Relaxed structures from a DFT study of Si2Cl6 adsorbed on Si(100)-(2×1), with one H on each dimer atom

They can include metastable forms and reference structures, such as a clean host or a free molecule. Learned potentials proposed many of the starting structures, and made any amorphous part.

A slab (Cl6H24Si58), relaxed in r2SCAN+rVV10 with the first 32 atoms held:
88
Lattice="10.8715 0 0 0 10.8715 0 0 0 31" pbc="T T F"
H 0.806 0.806 5.006
H 6.239 0.804 5
H 1.912 1.912 5.006
H 7.35 1.914 5
H 3.524 3.524 5.006
H 8.957 3.522 5
H 4.63 4.63 5.006
H 10.068 4.632 5
H 0.804 6.239 5
H 6.242 6.242 5.006
H 7.348 7.348 5.006
H 1.914 7.35 5
H 3.522 8.957 5
H 8.959 8.959 5.006
H 4.632 10.068 5
H 10.066 10.066 5.006
Si 0 0 5.928
Si 5.436 0 5.928
Si 2.718 2.718 5.928
Si 8.154 2.718 5.928
Si 0 5.436 5.928
Si 5.436 5.436 5.928
Si 2.718 8.154 5.928
Si 8.154 8.154 5.928
Si 4.077 1.359 7.287
Si 9.513 1.359 7.287
Si 1.359 4.077 7.287
Si 6.795 4.077 7.287
Si 4.077 6.795 7.287
Si 9.513 6.795 7.287
Si 1.359 9.513 7.287
Si 6.795 9.513 7.287
Si 8.132 0.022 8.645
Si 5.458 2.696 8.645
Si 10.849 2.742 8.643
Si 8.178 5.413 8.642
Si 2.695 5.46 8.645
Si 0.025 8.13 8.645
Si 5.412 8.177 8.643
Si 2.741 10.848 8.642
Si 1.358 1.357 9.915
Si 4.076 4.078 9.921
Si 6.797 6.796 9.915
Si 9.514 9.511 9.92
Si 6.795 1.359 10.083
Si 9.517 4.082 10.082
Si 1.36 6.795 10.089
Si 4.073 9.509 10.082
Si 2.715 2.715 11.232
Si 5.439 5.44 11.232
Si 8.155 8.151 11.234
Si 0.004 10.87 11.234
Si 8.159 2.722 11.477
Si 0 5.439 11.493
Si 2.715 8.154 11.493
Si 5.432 10.867 11.477
Si 9.591 1.288 12.717
Si 3.999 1.428 12.717
Si 1.432 3.995 12.73
Si 6.726 4.155 12.717
Si 4.159 6.722 12.731
Si 9.436 6.874 12.737
Si 6.866 9.435 12.717
Si 1.28 9.59 12.737
Si 4.95 3.204 13.929
Si 3.25 4.904 13.914
Si 10.343 8.682 13.945
Si 8.645 10.381 13.93
Si 2.213 0.509 13.95
Si 0.504 2.207 13.951
Si 7.645 5.941 13.95
Si 5.948 7.65 13.951
H 2.597 0.139 15.345
H 0.112 2.572 15.344
H 5.337 2.817 15.315
H 2.884 5.27 15.311
H 8.016 5.557 15.345
H 5.582 8.042 15.344
H 8.267 10.759 15.325
H 10.682 8.343 15.353
Cl 0.203 5.581 16.516
Cl 2.577 7.953 16.513
Cl 2.83 2.96 17.319
Cl 5.197 5.326 17.316
Si 1.749 6.409 17.556
Si 3.379 4.778 18.057
Cl 1.007 7.155 19.298
Cl 3.542 4.617 20.079

A slab (Cl6H24Si58), relaxed in r2SCAN+rVV10 with the first 32 atoms held:
88
Lattice="10.8715 0 0 0 10.8715 0 0 0 31" pbc="T T F"
H 0.806 0.806 5.006
H 6.239 0.804 5
H 1.912 1.912 5.006
H 7.35 1.914 5
H 3.524 3.524 5.006
H 8.957 3.522 5
H 4.63 4.63 5.006
H 10.068 4.632 5
H 0.804 6.239 5
H 6.242 6.242 5.006
H 7.348 7.348 5.006
H 1.914 7.35 5
H 3.522 8.957 5
H 8.959 8.959 5.006
H 4.632 10.068 5
H 10.066 10.066 5.006
Si 0 0 5.928
Si 5.436 0 5.928
Si 2.718 2.718 5.928
Si 8.154 2.718 5.928
Si 0 5.436 5.928
Si 5.436 5.436 5.928
Si 2.718 8.154 5.928
Si 8.154 8.154 5.928
Si 4.077 1.359 7.287
Si 9.513 1.359 7.287
Si 1.359 4.077 7.287
Si 6.795 4.077 7.287
Si 4.077 6.795 7.287
Si 9.513 6.795 7.287
Si 1.359 9.513 7.287
Si 6.795 9.513 7.287
Si 8.131 0.024 8.644
Si 5.457 2.697 8.644
Si 10.848 2.742 8.644
Si 8.177 5.413 8.642
Si 2.695 5.459 8.645
Si 0.026 8.128 8.642
Si 5.412 8.177 8.644
Si 2.741 10.849 8.642
Si 1.36 1.358 9.917
Si 4.075 4.079 9.923
Si 6.796 6.794 9.917
Si 9.516 9.509 9.912
Si 6.792 1.362 10.082
Si 9.513 4.08 10.084
Si 1.36 6.794 10.087
Si 4.074 9.513 10.084
Si 2.715 2.717 11.237
Si 5.437 5.439 11.236
Si 8.16 8.151 11.228
Si 0.003 10.866 11.228
Si 5.433 0.003 11.481
Si 8.152 2.721 11.48
Si 10.869 5.438 11.489
Si 2.716 8.156 11.489
Si 9.587 1.28 12.707
Si 3.999 1.435 12.728
Si 1.425 3.997 12.73
Si 6.72 4.155 12.728
Si 4.157 6.728 12.73
Si 9.436 6.873 12.732
Si 6.874 9.439 12.708
Si 1.281 9.589 12.732
Si 2.207 0.51 13.948
Si 0.494 2.201 13.94
Si 4.933 3.221 13.947
Si 3.233 4.921 13.918
Si 7.644 5.947 13.948
Si 5.953 7.66 13.94
Si 10.355 8.671 13.948
Si 8.654 10.372 13.933
H 2.583 0.142 15.346
H 0.076 2.548 15.326
H 5.304 2.85 15.345
H 2.849 5.306 15.305
H 8.011 5.571 15.346
H 5.605 8.075 15.327
H 10.716 8.311 15.349
H 8.271 10.755 15.325
Cl 0.091 5.383 16.514
Cl 2.773 8.059 16.524
Cl 2.387 3.078 17.312
Cl 5.07 5.76 17.331
Si 1.589 4.888 17.805
Si 3.257 6.556 17.814
Cl 0.792 4.746 19.672
Cl 3.388 7.346 19.685

A slab (Cl6H24Si58), relaxed in r2SCAN+rVV10 with the first 32 atoms held:
88
Lattice="10.8715 0 0 0 10.8715 0 0 0 31" pbc="T T F"
H 0.806 0.806 5.006
H 6.239 0.804 5
H 1.912 1.912 5.006
H 7.35 1.914 5
H 3.524 3.524 5.006
H 8.957 3.522 5
H 4.63 4.63 5.006
H 10.068 4.632 5
H 0.804 6.239 5
H 6.242 6.242 5.006
H 7.348 7.348 5.006
H 1.914 7.35 5
H 3.522 8.957 5
H 8.959 8.959 5.006
H 4.632 10.068 5
H 10.066 10.066 5.006
Si 0 0 5.928
Si 5.436 0 5.928
Si 2.718 2.718 5.928
Si 8.154 2.718 5.928
Si 0 5.436 5.928
Si 5.436 5.436 5.928
Si 2.718 8.154 5.928
Si 8.154 8.154 5.928
Si 4.077 1.359 7.287
Si 9.513 1.359 7.287
Si 1.359 4.077 7.287
Si 6.795 4.077 7.287
Si 4.077 6.795 7.287
Si 9.513 6.795 7.287
Si 1.359 9.513 7.287
Si 6.795 9.513 7.287
Si 8.13 0.023 8.642
Si 5.459 2.694 8.643
Si 10.85 2.74 8.645
Si 8.176 5.414 8.645
Si 2.696 5.46 8.642
Si 0.025 8.131 8.643
Si 5.412 8.178 8.645
Si 2.742 10.848 8.646
Si 1.36 1.358 9.921
Si 4.078 4.078 9.915
Si 6.793 6.796 9.919
Si 9.511 9.512 9.915
Si 6.791 1.354 10.082
Si 9.513 4.076 10.083
Si 1.364 6.799 10.082
Si 4.077 9.512 10.089
Si 2.722 2.72 11.232
Si 5.433 5.437 11.234
Si 8.153 8.156 11.234
Si 10.869 10.867 11.232
Si 8.149 2.713 11.476
Si 0.005 5.44 11.476
Si 2.722 8.153 11.494
Si 5.436 10.868 11.493
Si 9.582 1.28 12.717
Si 4.005 1.44 12.73
Si 1.438 4.008 12.717
Si 6.717 4.146 12.716
Si 4.157 6.716 12.738
Si 9.443 6.872 12.715
Si 6.873 9.432 12.737
Si 1.277 9.585 12.731
Si 2.186 0.532 13.914
Si 0.486 2.232 13.929
Si 7.665 5.925 13.929
Si 5.967 7.622 13.944
Si 4.933 3.228 13.951
Si 3.224 4.925 13.95
Si 10.36 8.656 13.951
Si 8.663 10.366 13.95
H 2.55 0.169 15.311
H 0.102 2.616 15.317
H 5.325 2.862 15.343
H 2.84 5.294 15.346
H 8.043 5.547 15.323
H 10.724 8.264 15.343
H 8.293 10.75 15.345
H 5.631 7.958 15.354
Cl 2.86 8.343 16.464
Cl 5.239 10.713 16.493
Cl 0.248 0.088 17.328
Cl 2.616 2.45 17.339
Si 3.697 9.869 17.527
Si 2.073 0.623 18.061
Cl 4.448 9.092 19.251
Cl 1.929 0.759 20.087

A slab (Cl6H24Si58), relaxed in r2SCAN+rVV10 with the first 32 atoms held:
88
Lattice="10.8715 0 0 0 10.8715 0 0 0 31" pbc="T T F"
H 0.806 0.806 5.006
H 6.239 0.804 5
H 1.912 1.912 5.006
H 7.35 1.914 5
H 3.524 3.524 5.006
H 8.957 3.522 5
H 4.63 4.63 5.006
H 10.068 4.632 5
H 0.804 6.239 5
H 6.242 6.242 5.006
H 7.348 7.348 5.006
H 1.914 7.35 5
H 3.522 8.957 5
H 8.959 8.959 5.006
H 4.632 10.068 5
H 10.066 10.066 5.006
Si 0 0 5.928
Si 5.436 0 5.928
Si 2.718 2.718 5.928
Si 8.154 2.718 5.928
Si 0 5.436 5.928
Si 5.436 5.436 5.928
Si 2.718 8.154 5.928
Si 8.154 8.154 5.928
Si 4.077 1.359 7.287
Si 9.513 1.359 7.287
Si 1.359 4.077 7.287
Si 6.795 4.077 7.287
Si 4.077 6.795 7.287
Si 9.513 6.795 7.287
Si 1.359 9.513 7.287
Si 6.795 9.513 7.287
Si 8.129 0.024 8.643
Si 5.46 2.693 8.643
Si 10.849 2.741 8.643
Si 8.177 5.413 8.643
Si 2.696 5.458 8.644
Si 0.022 8.132 8.644
Si 5.413 8.178 8.643
Si 2.742 10.849 8.644
Si 1.359 1.359 9.918
Si 4.078 4.074 9.918
Si 6.795 6.796 9.917
Si 9.511 9.515 9.918
Si 6.794 1.358 10.087
Si 9.511 4.075 10.084
Si 1.36 6.795 10.082
Si 4.079 9.514 10.085
Si 10.87 0.003 11.233
Si 2.719 2.715 11.235
Si 5.438 5.433 11.23
Si 8.151 8.157 11.233
Si 5.436 0 11.491
Si 8.153 2.716 11.487
Si 0 5.435 11.48
Si 2.718 8.155 11.481
Si 9.588 1.284 12.73
Si 3.999 1.434 12.734
Si 1.434 4.001 12.721
Si 6.719 4.152 12.727
Si 4.152 6.716 12.717
Si 9.439 6.872 12.717
Si 6.87 9.437 12.734
Si 1.283 9.59 12.721
Si 2.202 0.508 13.945
Si 0.508 2.214 13.943
Si 4.922 3.233 13.939
Si 3.221 4.933 13.939
Si 7.651 5.946 13.935
Si 5.942 7.635 13.937
Si 10.37 8.656 13.94
Si 8.67 10.358 13.944
H 2.55 0.129 15.345
H 0.15 2.593 15.341
H 5.293 2.872 15.336
H 2.846 5.311 15.335
H 8.032 5.596 15.334
H 5.561 7.975 15.338
H 10.747 8.278 15.335
H 8.31 10.726 15.342
Cl 5.399 10.701 16.413
Cl 8.136 2.876 16.557
Si 5.606 0.902 18.13
Si 7.764 1.772 18.226
Cl 4.236 2.405 18.171
Cl 9.102 0.245 18.346
Cl 5.315 10.55 19.728
Cl 7.931 2.957 19.871
